Relaxed point defects in BaGa2Se4 (Cccm)

Each is one defect in a periodic cell, named by the atoms that it adds and removes. Nearby atoms may have rearranged, and its site needn't be the most stable one. Unless it was free, the lattice is the bulk crystal's, which may come from another functional.

Ba in place of one Se atom (Ba9Ga16Se31, charge -2), relaxed in r2SCAN:
56
Lattice="12.5986 0 0 6.2993 -11.4037 0 6.2993 0 -11.4643" pbc="T T T"
Ga 12.663 -3.067 -11.462
Se 7.931 -1.035 -11.445
Se 10.791 -6.727 -11.343
Se 14.38 -4.774 -11.339
Ga 12.646 -8.661 -10.952
Ga 15.583 -8.38 -10.887
Se 20.301 -8.656 -9.743
Se 17.43 -2.74 -9.651
Se 11.071 -3.081 -9.611
Ba 12.49 -11.219 -8.655
Ba 8.895 -5.818 -8.676
Ba 16.663 -5.772 -8.67
Ba 12.611 -0.113 -8.725
Ba 12.761 -6.308 -8.528
Se 10.564 -8.664 -7.877
Se 17.371 -8.821 -7.669
Se 14.307 -3.043 -7.636
Se 7.97 -2.71 -7.63
Se 14.909 -6.449 -6.02
Ga 15.706 -8.685 -5.871
Se 20.402 -10.552 -5.779
Se 13.943 -10.255 -5.846
Ga 9.401 -8.744 -5.791
Ga 18.855 -8.675 -5.767
Ga 12.419 -8.027 -5.758
Se 10.972 -4.831 -5.848
Ga 12.706 -3.103 -5.789
Ga 15.876 -2.893 -5.757
Ga 9.561 -2.794 -5.812
Se 11.278 -1.136 -5.774
Se 4.786 -1.007 -5.773
Se 7.807 -6.83 -5.721
Se 17.575 -4.639 -5.675
Ga 6.463 -2.789 -5.722
Se 17.251 -8.754 -3.971
Se 14.26 -2.991 -3.941
Se 8.064 -2.769 -3.91
Se 10.754 -8.716 -3.836
Ba 12.564 -11.32 -2.92
Ba 15.895 -5.845 -2.918
Ba 19.024 -11.321 -2.775
Ba 9.341 -5.92 -2.843
Se 14.212 -8.599 -1.927
Se 4.824 -2.963 -1.853
Se 11.047 -2.857 -1.88
Se 7.762 -8.52 -1.537
Ga 12.498 -8.514 -0.167
Se 11.185 -6.546 -0.25
Se 17.213 -10.578 -0.084
Se 14.228 -4.7 -0.142
Ga 12.657 -2.892 -0.083
Se 7.793 -1.111 -0.053
Se 11.013 -10.379 -0.05
Ga 15.722 -8.726 -0.007
Ga 3.213 -2.87 -0.033
Ga 9.526 -2.763 -0.003

Ba in place of one Se atom (Ba9Ga16Se31, charge -4), loosely relaxed in r2SCAN:
56
Lattice="12.5986 0 0 6.2993 -11.4037 0 6.2993 0 -11.4643" pbc="T T T"
Se 18.563 -10.847 -11.419
Ga 18.953 -8.457 -11.448
Ga 18.924 -2.954 -11.423
Se 7.993 -1.136 -11.396
Se 10.811 -6.885 -11.282
Se 14.354 -4.668 -11.236
Ga 21.831 -8.933 -11.039
Ga 15.61 -2.467 -10.818
Se 14.262 -8.73 -9.777
Se 11.179 -2.868 -9.697
Se 17.662 -3.112 -9.384
Se 20.002 -8.036 -9.297
Ba 15.932 -5.958 -8.804
Ba 6.389 -0.009 -8.676
Ba 9.431 -5.588 -8.647
Ba 12.77 -0.063 -8.458
Se 10.977 -8.475 -7.603
Se 14.09 -3.056 -7.551
Se 17.184 -8.818 -7.47
Se 7.947 -2.751 -7.486
Se 4.623 -1.081 -5.915
Ga 9.364 -8.428 -5.793
Se 14.275 -6.751 -5.786
Ga 6.26 -2.892 -5.75
Ga 15.686 -2.939 -5.758
Se 20.486 -10.333 -5.673
Ga 18.785 -8.533 -5.66
Ga 12.509 -8.365 -5.723
Se 7.722 -6.659 -5.731
Se 17.309 -4.745 -5.728
Ga 12.56 -3.009 -5.65
Ga 15.607 -8.806 -5.648
Se 10.823 -4.667 -5.604
Ga 9.423 -2.672 -5.595
Se 11.15 -0.998 -5.58
Se 13.82 -10.43 -5.546
Se 10.877 -8.216 -3.944
Se 14.177 -2.997 -3.871
Se 17.186 -8.773 -3.833
Se 7.753 -2.635 -3.822
Ba 11.485 -11.204 -2.916
Ba 15.82 -5.875 -2.736
Ba 13.006 -0.006 -2.75
Ba 9.314 -5.5 -2.584
Se 7.446 -8.14 -2.109
Se 4.574 -2.968 -2.068
Se 13.946 -8.429 -2.035
Se 11.043 -2.689 -1.746
Ba 8.854 -0.067 -1.526
Ga 9.385 -9.276 -0.623
Ga 6.626 -2.546 -0.316
Se 10.764 -7.055 -0.17
Se 17.867 -10.655 -0.097
Ga 6.301 -8.458 -0.026
Se 14.265 -4.74 -0.037
Ga 3.318 -2.895 -0.034

Ba in place of one Se atom (Ba9Ga16Se31, charge +3, atomic moments summing to 0.5 μB), relaxed in r2SCAN:
56
Lattice="12.5986 0 0 6.2993 -11.4037 0 6.2993 0 -11.4643" pbc="T T T"
Se 23.756 -10.391 -11.422
Ga 22.054 -8.66 -11.384
Se 11.055 -6.744 -11.382
Se 20.438 -4.739 -11.373
Ga 18.833 -2.9 -11.441
Ga 9.404 -2.825 -11.4
Se 7.793 -1.035 -11.394
Se 20.377 -8.522 -9.603
Se 11.073 -3.005 -9.613
Se 17.203 -2.82 -9.632
Ba 9.426 -5.738 -8.61
Ba 13.262 -5.744 -8.619
Ba 18.223 -5.729 -8.572
Ba 12.574 -0.072 -8.636
Ba 6.199 -0.105 -8.537
Se 17.24 -8.697 -7.606
Se 11.12 -8.497 -7.646
Se 7.76 -2.992 -7.597
Se 14.215 -2.827 -7.587
Se 7.862 -6.766 -5.853
Se 11.005 -4.748 -5.87
Se 20.432 -10.451 -5.815
Se 14.067 -10.442 -5.758
Ga 9.437 -8.664 -5.845
Ga 18.856 -8.601 -5.771
Ga 12.591 -2.91 -5.774
Ga 9.427 -2.84 -5.816
Se 11.028 -1.054 -5.813
Ga 15.724 -8.706 -5.727
Ga 12.599 -8.504 -5.678
Se 14.253 -6.756 -5.684
Ga 15.727 -2.847 -5.699
Se 4.761 -1.087 -5.695
Se 17.225 -4.768 -5.622
Ga 6.264 -3.004 -5.642
Se 10.944 -8.599 -3.946
Se 17.311 -8.625 -3.912
Se 7.925 -2.884 -3.917
Se 14.11 -2.937 -3.903
Ba 9.481 -5.699 -2.998
Ba 6.277 -0.056 -2.895
Ba 12.56 -0.11 -2.925
Ba 15.702 -5.756 -2.811
Se 7.837 -8.591 -2.085
Se 14.2 -8.613 -1.781
Se 4.596 -2.886 -1.841
Se 11.012 -2.893 -1.844
Ga 9.349 -8.71 -0.221
Ga 6.368 -8.532 -0.191
Se 7.914 -4.747 -0.143
Ga 6.25 -2.994 -0.111
Se 10.988 -10.435 -0.027
Ga 12.525 -8.521 -0.041
Se 10.801 -6.789 -0.045
Ga 9.391 -2.806 -0.05
Se 7.732 -1.065 -0.048

Ba in place of one Se atom (Ba9Ga16Se31, charge +1, atomic moments summing to 0.6 μB), relaxed in r2SCAN:
56
Lattice="12.5986 0 0 6.2993 -11.4037 0 6.2993 0 -11.4643" pbc="T T T"
Se 23.679 -10.403 -11.43
Ga 22.086 -8.62 -11.405
Se 10.947 -6.669 -11.391
Se 20.444 -4.715 -11.397
Ga 9.423 -2.826 -11.406
Se 7.821 -1.028 -11.409
Ga 15.509 -8.697 -11.246
Ga 12.821 -8.525 -11.229
Se 20.371 -8.492 -9.624
Se 11.087 -2.987 -9.622
Se 17.232 -2.803 -9.644
Ba 13.305 -6.036 -8.791
Ba 18.248 -5.766 -8.661
Ba 12.576 -0.051 -8.696
Ba 9.451 -5.729 -8.648
Ba 6.214 -0.017 -8.638
Se 11.08 -8.513 -7.656
Se 17.223 -8.694 -7.629
Se 7.776 -2.966 -7.608
Se 14.172 -2.939 -7.624
Se 7.849 -6.763 -5.869
Se 20.406 -10.452 -5.836
Se 14.047 -10.45 -5.778
Ga 9.409 -8.666 -5.847
Ga 18.837 -8.591 -5.788
Se 10.972 -4.771 -5.833
Ga 12.584 -2.955 -5.78
Ga 15.711 -2.859 -5.758
Ga 9.43 -2.849 -5.8
Se 4.755 -1.092 -5.751
Se 11.047 -1.072 -5.807
Ga 15.705 -8.707 -5.746
Ga 12.574 -8.513 -5.696
Se 14.225 -6.76 -5.712
Se 17.227 -4.772 -5.668
Ga 6.263 -3.001 -5.674
Se 10.929 -8.627 -3.963
Se 17.288 -8.608 -3.936
Se 7.9 -2.902 -3.919
Se 14.126 -2.909 -3.927
Ba 9.409 -5.824 -2.916
Ba 6.246 -0.026 -2.866
Ba 18.908 -11.374 -2.83
Ba 15.717 -5.766 -2.794
Se 7.819 -8.575 -1.91
Se 11.03 -2.877 -1.881
Se 14.216 -8.605 -1.81
Se 4.622 -2.882 -1.85
Se 7.941 -4.717 -0.152
Ga 12.51 -8.517 -0.082
Se 10.882 -6.749 -0.082
Ga 6.277 -2.974 -0.108
Ga 9.428 -2.782 -0.075
Se 7.765 -1.054 -0.068
Se 11.064 -10.437 -0.042
Ga 12.548 -2.887 -0.01

Ga in place of one Se atom (Ba8Ga17Se31, charge +1), relaxed in r2SCAN:
56
Lattice="12.5986 0 0 6.2993 -11.4037 0 6.2993 0 -11.4643" pbc="T T T"
Se 23.8 -10.432 -11.45
Se 17.271 -10.401 -11.439
Ga 22.093 -8.739 -11.379
Ga 12.915 -8.633 -11.408
Ga 18.849 -8.514 -11.418
Se 11.074 -6.819 -11.371
Se 17.133 -6.791 -11.436
Se 14.268 -4.728 -11.437
Ga 12.591 -2.993 -11.438
Ga 9.46 -2.775 -11.449
Ga 15.752 -2.762 -11.447
Se 7.808 -1.019 -11.447
Se 14.069 -1.044 -11.444
Se 20.457 -8.596 -9.59
Se 11.016 -2.909 -9.598
Se 17.342 -2.836 -9.618
Ga 12.765 -6.833 -9.278
Ba 9.286 -5.664 -8.591
Ba 6.263 -0.048 -8.575
Ba 12.578 -0.05 -8.594
Ba 15.937 -5.637 -8.521
Se 17.334 -8.58 -7.598
Se 11.089 -8.531 -7.633
Se 14.211 -2.874 -7.565
Se 7.87 -2.82 -7.548
Se 14.115 -10.404 -5.769
Se 20.445 -10.409 -5.774
Se 14.291 -6.717 -5.751
Se 10.943 -4.718 -5.762
Ga 15.778 -8.665 -5.744
Ga 9.454 -8.633 -5.74
Ga 12.645 -8.461 -5.74
Ga 18.904 -8.505 -5.742
Se 7.94 -6.731 -5.742
Se 17.292 -4.688 -5.658
Ga 12.613 -2.988 -5.747
Ga 6.318 -2.921 -5.689
Ga 9.464 -2.769 -5.716
Ga 15.753 -2.771 -5.698
Se 4.791 -1.007 -5.703
Se 11.124 -1.038 -5.738
Se 17.333 -8.591 -3.899
Se 11.056 -8.548 -3.935
Se 14.161 -2.912 -3.88
Se 7.9 -2.84 -3.864
Ba 9.459 -5.697 -2.887
Ba 12.608 -0.05 -2.895
Ba 15.757 -5.731 -2.845
Ba 6.298 -0.014 -2.849
Se 7.844 -8.572 -2.089
Se 4.735 -2.891 -1.824
Se 11.013 -2.868 -1.832
Se 14.203 -8.589 -1.75
Ga 9.285 -8.667 -0.152
Se 14.244 -4.709 -0.017
Ga 12.602 -2.946 -0.014

Ga in place of one Se atom (Ba8Ga17Se31, charge +3), relaxed in r2SCAN:
56
Lattice="12.5986 0 0 6.2993 -11.4037 0 6.2993 0 -11.4643" pbc="T T T"
Ga 22.021 -8.866 -11.463
Se 11.064 -6.645 -11.462
Ga 12.023 -4.446 -11.463
Ga 9.386 -2.68 -11.454
Se 7.793 -0.927 -11.462
Se 11.189 -2.88 -9.727
Se 17.129 -2.665 -9.67
Se 14.321 -8.566 -9.617
Se 20.568 -8.616 -9.614
Ba 12.623 -11.339 -8.544
Ba 9.329 -5.69 -8.526
Ba 15.863 -5.67 -8.547
Ba 18.888 -11.282 -8.333
Se 11.056 -8.469 -7.626
Se 17.433 -8.44 -7.55
Se 7.872 -2.802 -7.579
Se 14.16 -2.79 -7.589
Se 14.191 -10.303 -5.82
Ga 9.519 -8.554 -5.753
Ga 12.651 -8.39 -5.815
Se 14.277 -6.634 -5.782
Se 10.961 -4.646 -5.777
Se 4.77 -0.968 -5.77
Se 20.481 -10.31 -5.669
Ga 15.819 -8.538 -5.745
Ga 18.958 -8.385 -5.661
Se 7.992 -6.638 -5.688
Se 17.246 -4.637 -5.695
Ga 6.291 -2.894 -5.732
Ga 12.588 -2.888 -5.74
Ga 9.431 -2.741 -5.721
Ga 15.725 -2.723 -5.736
Se 11.057 -0.969 -5.69
Se 11.118 -8.484 -3.934
Se 17.347 -8.477 -3.863
Se 7.855 -2.828 -3.876
Se 14.152 -2.809 -3.886
Ba 12.639 -11.291 -3.139
Ba 18.931 -11.338 -2.929
Ba 9.587 -5.695 -2.929
Ba 15.637 -5.688 -2.945
Se 8.031 -8.572 -1.857
Se 14.289 -8.612 -1.862
Se 10.849 -2.678 -1.825
Se 4.891 -2.887 -1.727
Se 11.348 -10.565 -0.018
Se 17.568 -10.29 -0.006
Ga 9.559 -8.739 -0.002
Ga 12.725 -8.52 -0.013
Ga 6.504 -8.385 -0.007
Se 11.057 -6.836 -0.003
Se 8.053 -4.816 -0.012
Se 14.186 -4.574 -0.004
Ga 12.488 -2.806 -0.01
Ga 9.266 -2.721 -0.021
Ga 6.522 -1.646 -0.007

Ga in place of one Se atom (Ba8Ga17Se31, charge +5), loosely relaxed in r2SCAN:
56
Lattice="12.5986 0 0 6.2993 -11.4037 0 6.2993 0 -11.4643" pbc="T T T"
Se 23.798 -10.153 -11.46
Ga 12.728 -8.243 -11.457
Se 10.979 -6.514 -11.455
Ga 18.88 -2.794 -11.461
Se 17.412 -10.309 -11.362
Ga 21.925 -8.75 -11.434
Ga 15.766 -8.53 -11.377
Ga 18.875 -8.363 -11.372
Se 17.273 -6.58 -11.358
Ga 11.673 -4.205 -11.341
Se 7.807 -0.887 -11.295
Se 20.478 -4.581 -11.236
Ga 8.992 -2.666 -10.351
Se 17.132 -2.716 -9.697
Se 20.489 -8.551 -9.562
Se 14.182 -8.326 -9.557
Se 11.147 -2.95 -9.416
Ba 18.955 -11.309 -8.495
Ba 12.601 -11.143 -8.531
Ba 9.35 -5.834 -8.425
Ba 15.96 -5.714 -8.361
Se 7.927 -2.777 -7.665
Se 14.301 -2.812 -7.556
Se 11.036 -8.469 -7.545
Se 17.391 -8.527 -7.483
Ga 9.723 -2.798 -6.07
Se 11.124 -4.685 -5.828
Ga 6.288 -2.677 -5.838
Se 11.156 -0.971 -5.751
Se 14.164 -10.377 -5.678
Se 20.43 -10.327 -5.689
Ga 9.459 -8.594 -5.711
Ga 12.653 -8.465 -5.747
Se 14.256 -6.692 -5.711
Ga 12.737 -2.869 -5.723
Ga 15.805 -2.679 -5.659
Se 4.78 -0.846 -5.735
Ga 15.799 -8.617 -5.649
Ga 18.911 -8.395 -5.609
Se 7.967 -6.641 -5.559
Se 17.441 -4.544 -5.557
Se 8.063 -2.442 -4.047
Se 11.075 -8.61 -3.906
Se 17.327 -8.462 -3.781
Se 14.214 -2.756 -3.835
Ba 9.93 -5.868 -2.979
Ba 18.989 -11.221 -2.884
Ba 15.545 -5.704 -2.893
Ba 12.481 -11.198 -2.84
Ga 6.825 -3.653 -2.538
Se 11.13 -2.814 -1.974
Se 4.742 -2.978 -1.874
Se 14.134 -8.493 -1.787
Se 7.971 -8.422 -1.817
Se 7.811 -4.618 -0.51
Ga 9.689 -3.131 -0.184

Ga in place of one Se atom (Ba8Ga17Se31, charge -1), loosely relaxed in r2SCAN:
56
Lattice="12.5986 0 0 6.2993 -11.4037 0 6.2993 0 -11.4643" pbc="T T T"
Se 20.548 -4.675 -11.456
Se 7.792 -1.001 -11.461
Se 17.377 -10.345 -11.433
Se 14.252 -4.732 -11.408
Ga 12.586 -2.991 -11.436
Ga 9.449 -2.754 -11.447
Ga 12.553 -8.823 -11.347
Ga 15.605 -8.523 -11.019
Se 20.456 -8.554 -9.64
Se 11.011 -2.851 -9.597
Se 17.321 -2.8 -9.643
Ga 13.564 -7.685 -9.39
Ba 12.475 -11.373 -8.694
Ba 18.891 -11.392 -8.653
Ba 9.493 -5.722 -8.657
Ba 15.996 -5.64 -8.565
Se 17.336 -8.561 -7.594
Se 11.07 -8.507 -7.592
Se 14.201 -2.857 -7.56
Se 7.872 -2.813 -7.561
Se 14.091 -10.367 -5.816
Se 20.417 -10.408 -5.771
Ga 9.457 -8.651 -5.757
Ga 18.913 -8.472 -5.75
Se 7.957 -6.713 -5.766
Ga 15.763 -8.634 -5.745
Ga 12.622 -8.412 -5.718
Se 14.29 -6.682 -5.699
Se 10.944 -4.693 -5.716
Ga 12.605 -2.952 -5.736
Ga 6.322 -2.894 -5.704
Ga 9.455 -2.757 -5.718
Ga 15.752 -2.755 -5.703
Se 4.789 -0.985 -5.729
Se 11.111 -1.012 -5.747
Se 17.293 -4.662 -5.646
Se 11.02 -8.563 -3.913
Se 17.337 -8.566 -3.914
Se 14.167 -2.863 -3.877
Se 7.891 -2.826 -3.866
Ba 18.938 -11.369 -2.867
Ba 12.562 -11.382 -2.821
Ba 9.388 -5.816 -2.796
Ba 15.745 -5.74 -2.814
Se 14.127 -8.559 -1.88
Se 11.021 -2.894 -1.864
Se 4.725 -2.878 -1.824
Se 7.872 -8.634 -1.729
Se 17.156 -10.615 -0.145
Ga 15.701 -8.698 -0.042
Ga 12.541 -8.433 -0.015
Se 4.613 -6.822 -0.05
Se 11.054 -6.59 -0.034
Ga 12.593 -2.94 -0.028
Ga 9.444 -2.789 -0.03
Se 7.775 -1.065 -0.01

Ga in place of one Se atom (Ba8Ga17Se31, charge -3), loosely relaxed in r2SCAN:
56
Lattice="12.5986 0 0 6.2993 -11.4037 0 6.2993 0 -11.4643" pbc="T T T"
Ga 12.61 -2.968 -11.452
Ga 9.448 -2.769 -11.46
Se 17.406 -10.398 -11.435
Se 14.272 -4.705 -11.418
Se 20.508 -4.66 -11.436
Ga 12.66 -8.576 -11.292
Ga 15.529 -8.589 -11.008
Se 20.461 -8.568 -9.646
Se 11.019 -2.863 -9.609
Se 17.304 -2.73 -9.649
Ga 13.777 -8.041 -9.172
Ba 18.891 -11.379 -8.651
Ba 12.673 -11.309 -8.672
Ba 9.515 -5.764 -8.648
Ba 15.911 -5.677 -8.613
Se 17.284 -8.574 -7.596
Se 11.156 -8.549 -7.643
Se 7.876 -2.855 -7.576
Se 14.181 -2.852 -7.564
Se 20.352 -10.412 -5.774
Ga 9.443 -8.649 -5.848
Ga 18.885 -8.452 -5.759
Se 7.905 -6.671 -5.775
Se 4.802 -0.995 -5.758
Se 14.107 -10.41 -5.681
Ga 15.734 -8.634 -5.731
Ga 12.61 -8.459 -5.717
Se 10.951 -4.715 -5.7
Se 17.25 -4.677 -5.667
Ga 6.312 -2.929 -5.72
Ga 12.592 -2.944 -5.723
Ga 9.445 -2.775 -5.707
Ga 15.747 -2.747 -5.715
Se 11.094 -1.009 -5.738
Se 14.258 -6.692 -5.65
Se 10.98 -8.589 -3.924
Se 17.321 -8.53 -3.898
Se 7.86 -2.863 -3.855
Se 14.172 -2.824 -3.875
Ba 18.919 -11.3 -2.852
Ba 12.502 -11.375 -2.816
Ba 9.381 -5.852 -2.79
Ba 15.695 -5.738 -2.817
Se 14.112 -8.58 -1.882
Se 11.057 -2.862 -1.905
Se 7.921 -8.635 -1.814
Se 4.73 -2.897 -1.839
Se 17.255 -10.51 -0.108
Ga 15.719 -8.686 -0.063
Se 4.517 -6.739 -0.09
Ga 9.452 -2.741 -0.071
Ga 12.528 -8.463 -0.014
Se 11.035 -6.625 -0.015
Ga 12.579 -2.891 -0.023
Se 1.53 -0.984 -0.04
Se 7.766 -1.012 -0.033

Ga in place of one Se atom (Ba8Ga17Se31, charge +2, atomic moments summing to 0.6 μB), relaxed in r2SCAN:
56
Lattice="12.5986 0 0 6.2993 -11.4037 0 6.2993 0 -11.4643" pbc="T T T"
Ga 22.01 -8.816 -11.463
Ga 12.093 -4.439 -11.455
Ga 9.431 -2.722 -11.46
Ga 12.909 -1.585 -11.462
Se 11.186 -2.948 -9.706
Se 17.227 -2.726 -9.658
Se 20.533 -8.604 -9.618
Se 14.274 -8.528 -9.611
Ba 12.627 -11.363 -8.569
Ba 15.867 -5.654 -8.571
Ba 9.341 -5.688 -8.53
Ba 18.858 -11.296 -8.39
Se 11.046 -8.485 -7.616
Se 7.89 -2.804 -7.572
Se 14.175 -2.785 -7.6
Se 17.412 -8.456 -7.549
Se 14.165 -10.321 -5.79
Ga 12.644 -8.398 -5.806
Se 14.277 -6.645 -5.784
Se 10.971 -4.647 -5.772
Se 4.78 -0.97 -5.77
Se 20.462 -10.325 -5.686
Ga 9.503 -8.568 -5.75
Ga 15.802 -8.56 -5.739
Ga 18.945 -8.397 -5.668
Se 7.982 -6.648 -5.689
Se 17.265 -4.642 -5.703
Ga 6.305 -2.892 -5.732
Ga 12.605 -2.894 -5.75
Ga 9.447 -2.738 -5.718
Ga 15.741 -2.731 -5.748
Se 11.078 -0.971 -5.705
Se 11.103 -8.481 -3.931
Se 17.338 -8.497 -3.866
Se 7.869 -2.806 -3.877
Se 14.172 -2.818 -3.901
Ba 12.572 -11.304 -3.084
Ba 18.931 -11.369 -2.904
Ba 9.574 -5.667 -2.905
Ba 15.651 -5.691 -2.942
Se 14.25 -8.609 -1.854
Se 7.983 -8.537 -1.867
Se 10.946 -2.739 -1.836
Se 4.902 -2.949 -1.742
Se 11.205 -10.461 -0.011
Se 17.534 -10.284 -0.006
Ga 9.527 -8.653 -0.004
Ga 12.662 -8.489 -0.01
Ga 6.473 -8.369 -0.01
Se 11.048 -6.745 -0.003
Se 4.742 -6.64 0.001
Se 8.094 -4.85 -0.006
Se 14.233 -4.62 -0.007
Ga 12.524 -2.86 -0.009
Ga 9.262 -2.594 -0.021
Se 1.534 -0.966 0.001

Ga in place of one Se atom (Ba8Ga17Se31, charge -2, atomic moments summing to 0.4 μB), relaxed in r2SCAN:
56
Lattice="12.5986 0 0 6.2993 -11.4037 0 6.2993 0 -11.4643" pbc="T T T"
Se 20.531 -4.664 -11.463
Ga 12.591 -2.946 -11.458
Ga 9.439 -2.751 -11.461
Se 7.795 -0.996 -11.461
Se 14.242 -4.692 -11.45
Ga 12.684 -8.565 -11.242
Ga 15.605 -8.554 -11.151
Se 20.459 -8.546 -9.649
Se 11.01 -2.845 -9.614
Se 17.31 -2.817 -9.644
Ga 14.035 -8.416 -9.15
Ba 18.859 -11.356 -8.662
Ba 9.481 -5.74 -8.666
Ba 12.54 -11.336 -8.646
Ba 15.831 -5.717 -8.624
Se 17.3 -8.556 -7.589
Se 11.037 -8.522 -7.582
Se 7.867 -2.838 -7.564
Se 14.175 -2.838 -7.565
Se 20.376 -10.395 -5.767
Ga 9.431 -8.641 -5.763
Ga 15.714 -8.631 -5.758
Ga 18.877 -8.456 -5.754
Se 7.926 -6.698 -5.769
Se 14.08 -10.397 -5.683
Ga 12.598 -8.446 -5.736
Se 14.239 -6.682 -5.663
Se 10.938 -4.688 -5.724
Se 17.25 -4.678 -5.697
Ga 6.301 -2.927 -5.718
Ga 12.588 -2.934 -5.73
Ga 9.441 -2.759 -5.718
Ga 15.736 -2.754 -5.713
Se 4.787 -1.002 -5.722
Se 11.088 -1.005 -5.734
Se 10.994 -8.569 -3.914
Se 17.297 -8.544 -3.919
Se 7.867 -2.854 -3.874
Se 14.155 -2.834 -3.881
Ba 12.561 -11.366 -2.817
Ba 18.918 -11.289 -2.822
Ba 9.397 -5.822 -2.804
Ba 15.723 -5.738 -2.818
Se 14.148 -8.56 -1.879
Se 11.021 -2.854 -1.877
Se 7.899 -8.584 -1.835
Se 4.718 -2.861 -1.84
Se 17.259 -10.511 -0.082
Se 4.58 -6.747 -0.06
Se 11.056 -6.593 -0.051
Se 11.122 -10.362 -0.02
Ga 15.744 -8.677 -0.044
Ga 12.557 -8.432 -0.032
Ga 12.581 -2.921 -0.027
Ga 9.448 -2.76 -0.035
Se 7.788 -1.024 -0.01

Ga in place of one Ba atom (Ba7Ga17Se32, charge +1), relaxed in r2SCAN:
56
Lattice="12.5986 0 0 6.2993 -11.4037 0 6.2993 0 -11.4643" pbc="T T T"
Se 17.382 -10.489 -11.46
Ga 12.607 -3.059 -11.455
Ga 18.967 -8.604 -11.439
Se 10.885 -6.703 -11.434
Se 14.308 -4.762 -11.438
Ga 18.908 -2.874 -11.426
Ga 15.781 -2.786 -11.422
Ga 22.114 -8.709 -11.166
Se 24.023 -10.34 -10.792
Se 14.218 -8.211 -9.656
Se 11.001 -2.929 -9.655
Se 17.345 -2.693 -9.609
Se 20.416 -8.584 -9.486
Ga 12.604 -9.726 -8.622
Ba 9.19 -5.537 -8.593
Ba 16.025 -5.528 -8.61
Ba 12.604 -0.158 -8.599
Se 17.391 -8.583 -7.731
Se 10.97 -8.237 -7.569
Se 7.852 -2.709 -7.578
Se 14.205 -2.927 -7.537
Se 13.786 -10.355 -6.467
Ga 15.682 -8.717 -6.066
Ga 18.832 -8.622 -5.767
Se 14.309 -6.718 -5.792
Se 10.904 -4.774 -5.768
Ga 6.29 -2.877 -5.76
Ga 9.424 -2.8 -5.771
Se 20.421 -10.507 -5.736
Ga 12.557 -8.296 -5.714
Se 7.872 -6.84 -5.656
Se 17.311 -4.716 -5.665
Ga 12.592 -3.059 -5.747
Ga 15.753 -2.81 -5.656
Se 11.132 -1.098 -5.727
Se 4.724 -1.02 -5.699
Ga 9.385 -8.729 -5.633
Se 17.1 -8.866 -4.08
Se 11.064 -8.614 -3.882
Se 14.125 -3.023 -3.866
Se 7.885 -2.858 -3.901
Ba 15.739 -5.835 -2.875
Ba 9.455 -5.655 -2.871
Ba 6.243 -0.164 -2.863
Ba 12.658 -0.162 -2.86
Se 7.85 -8.602 -1.882
Se 4.773 -3.017 -1.868
Se 11.022 -2.851 -1.826
Se 14.386 -8.848 -1.678
Ga 9.515 -8.713 -0.114
Ga 6.345 -8.271 -0.06
Se 11.024 -6.823 -0.085
Se 14.197 -4.709 -0.061
Ga 3.153 -2.802 -0.072
Se 7.764 -1.091 -0.001
Se 1.572 -1.016 -0.014

Ga in place of one Ba atom (Ba7Ga17Se32, charge -1), relaxed in r2SCAN:
56
Lattice="12.5986 0 0 6.2993 -11.4037 0 6.2993 0 -11.4643" pbc="T T T"
Ga 15.737 -8.644 -11.453
Ga 15.747 -2.762 -11.456
Se 23.712 -10.43 -11.409
Ga 12.612 -8.513 -11.411
Ga 18.877 -2.924 -11.423
Se 7.773 -1 -11.405
Se 11.022 -2.857 -9.65
Se 14.197 -8.591 -9.603
Se 20.462 -8.56 -9.648
Se 17.291 -2.826 -9.606
Ba 18.888 -11.402 -8.617
Ba 9.452 -5.716 -8.62
Ba 15.738 -5.713 -8.616
Ga 6.301 -0.134 -8.634
Se 10.998 -8.595 -7.637
Se 17.325 -8.551 -7.581
Se 14.16 -2.856 -7.592
Se 7.881 -2.826 -7.635
Se 14.091 -10.425 -5.811
Ga 15.722 -8.679 -5.751
Ga 9.455 -8.649 -5.792
Ga 12.58 -8.518 -5.824
Se 7.934 -6.716 -5.755
Se 14.223 -6.741 -5.758
Se 10.946 -4.694 -5.754
Se 17.246 -4.685 -5.759
Ga 6.292 -2.915 -5.819
Ga 9.426 -2.762 -5.781
Ga 15.754 -2.74 -5.759
Se 4.794 -0.998 -5.831
Se 20.389 -10.395 -5.73
Ga 18.887 -8.469 -5.735
Ga 12.592 -2.941 -5.748
Se 11.087 -1.016 -5.736
Se 11.024 -8.566 -3.942
Se 17.302 -8.566 -3.903
Se 7.847 -2.87 -3.942
Se 14.171 -2.847 -3.912
Ba 9.443 -5.717 -2.89
Ba 15.737 -5.712 -2.882
Ba 6.291 -0.01 -2.946
Ba 12.588 -0.002 -2.833
Se 14.194 -8.585 -1.868
Se 4.701 -2.843 -1.868
Se 7.864 -8.561 -1.834
Se 11.026 -2.863 -1.835
Se 11.104 -10.394 -0.045
Ga 15.766 -8.693 -0.013
Ga 12.61 -8.472 -0.037
Se 4.655 -6.748 -0.011
Se 10.959 -6.718 -0.031
Se 7.937 -4.695 -0.033
Se 14.236 -4.682 -0.011
Ga 6.285 -2.943 -0.036
Ga 3.124 -2.736 -0.013
Se 7.785 -1.015 -0.039
